Relaxed structures from a DFT study of the gas-phase oxidative addition Ru(CO)3 + N2H4 → Ru(NH2)2(CO)3

They can include metastable forms and fragments. Learned potentials proposed many of the starting structures.

A free molecule (3 C, 4 H, 2 N, 3 O and 1 Ru atoms, singlet), relaxed in ωB97X-D3(BJ):
13
pbc="F F F"
Ru -0.085 0.169 0.256
C -1.272 -0.267 -1.066
O -1.961 -0.573 -1.927
C -1.314 -0.414 1.649
O -2.002 -0.79 2.473
C -0.662 2.028 0.26
O -0.957 3.127 0.245
N 1.527 0.759 -0.726
H 2.144 0.045 -1.092
H 1.524 1.533 -1.377
N 0.919 -1.509 0.558
H 0.476 -2.374 0.835
H 1.665 -1.733 -0.088

The reactants' complex (3 C, 4 H, 2 N, 3 O and 1 Ru atoms, singlet), relaxed in ωB97X-D3(BJ):
13
pbc="F F F"
Ru 0.301 0.89 -0.213
C 1.431 2.346 0.034
O 2.115 3.261 0.157
C 1.822 -0.197 -0.641
O 2.765 -0.85 -0.688
C -0.726 1.462 1.282
O -1.207 1.698 2.301
N -1.1 -0.744 -0.663
H -2.015 -0.524 -0.281
H -1.194 -0.792 -1.673
N -0.638 -2.028 -0.221
H -0.128 -1.881 0.642
H -1.426 -2.641 -0.036
